Relaxed structures from a DFT study of the step Si2H6(g) → Si2H5* + H* (at the two atoms of one dimer (bare Si and bare Si)) on clean Si0.75Ge0.25(001)-2×1

They can include metastable forms, forms that only their symmetry keeps from distorting, and reference structures, such as a clean host or a free molecule. Many lattices were held, and may come from another functional. Learned potentials proposed many of the starting structures, and made any amorphous part.

A slab (27 Ge, 38 H and 87 Si atoms), relaxed in r2SCAN+rVV10 with the first 64 atoms held:
152
Lattice="15.5313 0 0 0 15.5313 0 0 0 23" pbc="T T F"
H 1.941 0.808 4.782
H 5.824 0.808 4.782
H 9.707 0.808 4.782
H 13.59 0.77 4.75
H 1.941 3.074 4.782
H 5.824 3.074 4.782
H 9.707 3.074 4.782
H 13.59 3.112 4.75
H 1.941 4.691 4.782
H 5.824 4.691 4.782
H 9.707 4.653 4.75
H 13.59 4.653 4.75
H 1.941 6.957 4.782
H 5.824 6.957 4.782
H 9.707 6.995 4.75
H 13.59 6.995 4.75
H 1.941 8.536 4.75
H 5.824 8.574 4.782
H 9.707 8.574 4.782
H 13.59 8.574 4.782
H 5.824 10.84 4.782
H 9.707 10.84 4.782
H 13.59 10.84 4.782
H 1.941 10.878 4.75
H 1.941 12.457 4.782
H 5.824 12.457 4.782
H 9.707 12.457 4.782
H 13.59 12.457 4.782
H 1.941 14.723 4.782
H 5.824 14.723 4.782
H 9.707 14.723 4.782
H 13.59 14.723 4.782
Si 1.941 1.941 5.75
Si 5.824 1.941 5.75
Si 9.707 1.941 5.75
Ge 13.59 1.941 5.75
Si 1.941 5.824 5.75
Si 5.824 5.824 5.75
Ge 9.707 5.824 5.75
Ge 13.59 5.824 5.75
Ge 1.941 9.707 5.75
Si 5.824 9.707 5.75
Si 9.707 9.707 5.75
Si 13.59 9.707 5.75
Si 1.941 13.59 5.75
Si 5.824 13.59 5.75
Si 9.707 13.59 5.75
Si 13.59 13.59 5.75
Si 0 1.941 7.123
Ge 3.883 1.941 7.123
Si 7.766 1.941 7.123
Si 11.649 1.941 7.123
Ge 0 5.824 7.123
Si 3.883 5.824 7.123
Si 7.766 5.824 7.123
Si 11.649 5.824 7.123
Si 0 9.707 7.123
Si 3.883 9.707 7.123
Si 7.766 9.707 7.123
Si 11.649 9.707 7.123
Ge 0 13.59 7.123
Ge 3.883 13.59 7.123
Si 7.766 13.59 7.123
Si 11.649 13.59 7.123
Si 7.761 0 8.489
Ge 11.701 -0.001 8.524
Si 15.513 0.028 8.506
Si 3.885 3.91 8.497
Si 7.686 3.889 8.463
Si 11.681 3.882 8.459
Si 15.482 3.851 8.498
Si 0.028 7.795 8.487
Si 3.93 7.768 8.47
Ge 7.733 7.758 8.512
Ge 11.688 7.766 8.504
Si 3.879 11.624 8.487
Si 7.732 11.649 8.456
Si 11.646 11.649 8.456
Si 15.51 11.624 8.482
Ge 3.951 15.528 8.566
Si 9.684 11.646 9.728
Si 1.931 0.011 9.793
Si 1.909 3.878 9.763
Ge 9.681 3.879 9.768
Si 1.984 7.776 9.759
Si 9.719 7.758 9.816
Si 1.921 11.65 9.765
Si 9.701 15.52 9.811
Si 13.562 3.84 9.915
Si 5.79 3.895 9.912
Si 5.799 7.764 9.94
Ge 5.806 11.669 9.944
Ge 13.573 11.661 9.932
Si 13.642 0.006 9.981
Ge 13.663 7.793 9.975
Si 5.905 15.511 9.979
Si 9.662 9.723 11.05
Si 1.931 1.947 11.096
Si 9.692 1.921 11.139
Si 1.93 5.826 11.073
Si 9.697 5.835 11.133
Si 1.939 9.714 11.094
Si 1.946 13.598 11.09
Si 9.688 13.556 11.085
Si 13.54 1.941 11.352
Ge 5.792 1.958 11.366
Ge 5.805 5.823 11.382
Ge 13.62 5.773 11.388
Ge 5.845 9.68 11.408
Si 13.612 9.741 11.4
Si 5.859 13.611 11.397
Si 13.634 13.608 11.372
Si 11.511 9.686 12.503
Si 11.53 1.843 12.636
Si 3.727 1.856 12.64
Si 11.544 5.842 12.635
Si 3.725 5.925 12.629
Si 3.751 9.562 12.634
Si 0.118 9.836 12.641
Si 7.938 9.805 12.639
Si 7.898 13.446 12.639
Si 0.122 13.478 12.624
Si 3.793 13.737 12.594
Ge 11.555 13.66 12.643
Ge 0.053 2.047 12.661
Ge 7.85 2.046 12.74
Si 0.155 5.711 12.651
Ge 7.904 5.794 12.717
Si 10.631 3.848 13.439
Si 2.858 3.891 13.367
Si 0.983 7.779 13.36
Ge 2.93 11.661 13.412
Si 0.984 15.507 13.391
Si 8.77 15.487 13.372
Si 10.646 11.612 13.55
Si 8.49 7.849 13.829
Si 10.893 7.806 13.792
Si 10.99 0.014 14.077
Si 0.653 3.913 14.133
Si 3.197 7.752 14.061
Si 8.331 11.626 14.132
Si 0.629 11.664 14.094
Ge 3.284 0.005 14.213
Ge 8.377 3.912 14.351
H 13.573 10.885 15.129
H 11.239 11.4 15.248
H 8.043 7.879 15.254
Si 11.866 8.262 15.873
Si 12.364 10.556 15.925
H 13.2 7.613 16.02
H 11.028 7.901 17.045
H 12.434 11.193 17.264

A slab (27 Ge, 38 H and 87 Si atoms), relaxed in rev-vdW-DF2 with the first 64 atoms held:
152
Lattice="15.5313 0 0 0 15.5313 0 0 0 23" pbc="T T F"
H 1.941 0.808 4.782
H 5.824 0.808 4.782
H 9.707 0.808 4.782
H 13.59 0.77 4.75
H 1.941 3.074 4.782
H 5.824 3.074 4.782
H 9.707 3.074 4.782
H 13.59 3.112 4.75
H 1.941 4.691 4.782
H 5.824 4.691 4.782
H 9.707 4.653 4.75
H 13.59 4.653 4.75
H 1.941 6.957 4.782
H 5.824 6.957 4.782
H 9.707 6.995 4.75
H 13.59 6.995 4.75
H 1.941 8.536 4.75
H 5.824 8.574 4.782
H 9.707 8.574 4.782
H 13.59 8.574 4.782
H 5.824 10.84 4.782
H 9.707 10.84 4.782
H 13.59 10.84 4.782
H 1.941 10.878 4.75
H 1.941 12.457 4.782
H 5.824 12.457 4.782
H 9.707 12.457 4.782
H 13.59 12.457 4.782
H 1.941 14.723 4.782
H 5.824 14.723 4.782
H 9.707 14.723 4.782
H 13.59 14.723 4.782
Si 1.941 1.941 5.75
Si 5.824 1.941 5.75
Si 9.707 1.941 5.75
Ge 13.59 1.941 5.75
Si 1.941 5.824 5.75
Si 5.824 5.824 5.75
Ge 9.707 5.824 5.75
Ge 13.59 5.824 5.75
Ge 1.941 9.707 5.75
Si 5.824 9.707 5.75
Si 9.707 9.707 5.75
Si 13.59 9.707 5.75
Si 1.941 13.59 5.75
Si 5.824 13.59 5.75
Si 9.707 13.59 5.75
Si 13.59 13.59 5.75
Si 0 1.941 7.123
Ge 3.883 1.941 7.123
Si 7.766 1.941 7.123
Si 11.649 1.941 7.123
Ge 0 5.824 7.123
Si 3.883 5.824 7.123
Si 7.766 5.824 7.123
Si 11.649 5.824 7.123
Si 0 9.707 7.123
Si 3.883 9.707 7.123
Si 7.766 9.707 7.123
Si 11.649 9.707 7.123
Ge 0 13.59 7.123
Ge 3.883 13.59 7.123
Si 7.766 13.59 7.123
Si 11.649 13.59 7.123
Si 7.762 0 8.501
Si 15.51 0.035 8.523
Si 15.484 3.845 8.52
Si 3.879 3.916 8.515
Si 7.681 3.889 8.474
Si 11.682 3.881 8.469
Si 0.037 7.802 8.505
Si 3.926 7.769 8.486
Ge 7.734 7.757 8.537
Ge 11.682 7.766 8.531
Si 3.877 11.617 8.503
Si 7.738 11.648 8.468
Si 11.645 11.649 8.464
Si 15.52 11.617 8.502
Ge 11.697 -0.001 8.555
Ge 3.949 15.528 8.605
Si 1.914 0.012 9.838
Si 1.91 3.876 9.804
Ge 9.679 3.873 9.806
Si 1.986 7.779 9.799
Si 1.928 11.647 9.804
Si 9.69 11.639 9.754
Si 13.558 3.835 9.935
Si 5.787 3.9 9.928
Si 9.715 7.754 9.875
Si 9.685 15.514 9.858
Si 13.651 0.012 10.017
Si 5.79 7.764 9.968
Ge 13.674 7.803 10.014
Ge 5.809 11.672 9.973
Ge 13.574 11.663 9.958
Si 5.922 15.506 10.013
Si 1.927 5.826 11.123
Si 9.667 9.729 11.105
Si 9.688 13.541 11.129
Si 1.949 13.596 11.14
Si 1.922 1.945 11.156
Si 9.68 1.911 11.204
Si 9.7 5.827 11.201
Si 1.943 9.715 11.154
Si 13.529 1.947 11.389
Ge 5.786 1.964 11.404
Ge 5.805 5.823 11.431
Ge 13.629 5.765 11.435
Si 5.868 13.616 11.443
Si 13.651 13.615 11.41
Ge 5.851 9.675 11.464
Si 13.62 9.752 11.458
Si 11.521 9.692 12.568
Si 3.803 13.753 12.645
Si 11.529 1.842 12.694
Si 3.721 1.85 12.705
Ge 0.031 2.075 12.741
Si 0.162 5.71 12.724
Si 11.553 5.84 12.706
Si 3.719 5.932 12.695
Si 3.756 9.536 12.711
Si 7.95 9.827 12.713
Si 0.12 9.857 12.714
Si 7.902 13.439 12.695
Si 0.127 13.472 12.683
Ge 11.569 13.684 12.704
Ge 7.832 2.072 12.84
Ge 7.907 5.787 12.814
Si 2.843 3.894 13.436
Si 0.991 7.79 13.433
Si 8.783 15.492 13.433
Si 10.634 3.849 13.535
Ge 2.933 11.66 13.485
Si 0.983 15.514 13.461
Si 10.635 11.623 13.609
Si 10.91 7.811 13.868
Si 8.501 7.871 13.914
Si 11.015 0.028 14.195
Si 3.216 7.742 14.188
Si 8.311 11.64 14.248
Si 0.603 11.677 14.215
Ge 3.309 0.002 14.338
Si 0.635 3.935 14.269
Ge 8.366 3.92 14.529
H 13.612 10.932 15.235
H 8.055 7.912 15.354
H 11.248 11.385 15.354
Si 11.945 8.248 15.935
H 13.303 7.609 16.017
Si 12.397 10.562 16.027
H 11.149 7.839 17.136
H 12.461 11.175 17.391

A slab (27 Ge, 38 H and 87 Si atoms), relaxed in PBEsol with the first 64 atoms held:
152
Lattice="15.5313 0 0 0 15.5313 0 0 0 23" pbc="T T F"
H 1.941 0.808 4.782
H 5.824 0.808 4.782
H 9.707 0.808 4.782
H 13.59 0.77 4.75
H 1.941 3.074 4.782
H 5.824 3.074 4.782
H 9.707 3.074 4.782
H 13.59 3.112 4.75
H 1.941 4.691 4.782
H 5.824 4.691 4.782
H 9.707 4.653 4.75
H 13.59 4.653 4.75
H 1.941 6.957 4.782
H 5.824 6.957 4.782
H 9.707 6.995 4.75
H 13.59 6.995 4.75
H 1.941 8.536 4.75
H 5.824 8.574 4.782
H 9.707 8.574 4.782
H 13.59 8.574 4.782
H 5.824 10.84 4.782
H 9.707 10.84 4.782
H 13.59 10.84 4.782
H 1.941 10.878 4.75
H 1.941 12.457 4.782
H 5.824 12.457 4.782
H 9.707 12.457 4.782
H 13.59 12.457 4.782
H 1.941 14.723 4.782
H 5.824 14.723 4.782
H 9.707 14.723 4.782
H 13.59 14.723 4.782
Si 1.941 1.941 5.75
Si 5.824 1.941 5.75
Si 9.707 1.941 5.75
Ge 13.59 1.941 5.75
Si 1.941 5.824 5.75
Si 5.824 5.824 5.75
Ge 9.707 5.824 5.75
Ge 13.59 5.824 5.75
Ge 1.941 9.707 5.75
Si 5.824 9.707 5.75
Si 9.707 9.707 5.75
Si 13.59 9.707 5.75
Si 1.941 13.59 5.75
Si 5.824 13.59 5.75
Si 9.707 13.59 5.75
Si 13.59 13.59 5.75
Si 0 1.941 7.123
Ge 3.883 1.941 7.123
Si 7.766 1.941 7.123
Si 11.649 1.941 7.123
Ge 0 5.824 7.123
Si 3.883 5.824 7.123
Si 7.766 5.824 7.123
Si 11.649 5.824 7.123
Si 0 9.707 7.123
Si 3.883 9.707 7.123
Si 7.766 9.707 7.123
Si 11.649 9.707 7.123
Ge 0 13.59 7.123
Ge 3.883 13.59 7.123
Si 7.766 13.59 7.123
Si 11.649 13.59 7.123
Si 7.761 0 8.487
Ge 11.7 -0.001 8.535
Si 15.512 0.03 8.506
Si 15.48 3.849 8.502
Si 3.881 3.912 8.497
Si 7.68 3.889 8.463
Si 11.68 3.882 8.456
Si 0.033 7.797 8.489
Si 3.935 7.769 8.472
Ge 7.734 7.758 8.519
Ge 11.69 7.766 8.514
Si 3.879 11.622 8.487
Si 7.729 11.648 8.457
Si 11.645 11.649 8.452
Si 15.509 11.621 8.486
Ge 3.953 15.527 8.581
Si 9.685 11.644 9.727
Si 1.923 0.012 9.805
Si 1.909 3.877 9.77
Ge 9.678 3.877 9.773
Si 1.989 7.778 9.766
Si 9.719 7.756 9.834
Si 1.923 11.649 9.768
Si 9.693 15.517 9.825
Si 13.557 3.837 9.912
Si 5.785 3.899 9.91
Si 5.799 7.766 9.947
Ge 5.804 11.671 9.948
Ge 13.568 11.663 9.933
Si 13.649 0.009 9.985
Ge 13.672 7.795 9.986
Si 5.917 15.508 9.987
Si 1.923 1.948 11.112
Si 1.93 5.826 11.082
Si 1.941 9.716 11.105
Si 9.668 9.728 11.062
Si 9.682 13.548 11.092
Si 1.942 13.594 11.098
Si 9.681 1.919 11.155
Si 9.702 5.829 11.152
Si 13.536 1.944 11.35
Ge 5.788 1.961 11.365
Ge 5.809 5.823 11.39
Ge 13.628 5.765 11.393
Ge 5.85 9.682 11.421
Si 13.618 9.747 11.406
Si 5.86 13.611 11.405
Si 13.64 13.611 11.371
Si 11.522 9.686 12.514
Si 3.725 1.838 12.647
Si 11.53 1.831 12.634
Si 11.553 5.838 12.648
Si 3.724 5.94 12.635
Si 3.751 9.539 12.646
Si 0.12 9.851 12.648
Si 7.896 13.428 12.646
Si 0.119 13.454 12.63
Ge 11.558 13.686 12.642
Si 3.79 13.753 12.596
Ge 0.042 2.065 12.675
Si 0.161 5.688 12.665
Ge 7.908 5.78 12.742
Si 7.947 9.828 12.655
Ge 7.836 2.07 12.766
Si 2.843 3.89 13.33
Si 1 7.777 13.319
Si 0.999 15.504 13.347
Si 8.783 15.491 13.322
Si 10.609 3.841 13.417
Ge 2.913 11.658 13.397
Si 10.638 11.624 13.533
Si 10.89 7.805 13.794
Si 8.495 7.858 13.829
Si 10.987 0.024 14.103
Si 3.197 7.746 14.101
Si 0.609 11.661 14.138
Ge 3.277 0 14.246
Si 0.659 3.912 14.179
Si 8.334 11.633 14.176
Ge 8.378 3.914 14.41
H 13.591 10.911 15.026
H 11.224 11.459 15.249
H 8.063 7.894 15.274
Si 11.854 8.298 15.872
Si 12.383 10.584 15.861
H 13.19 7.633 16.059
H 10.998 7.99 17.064
H 12.512 11.229 17.212
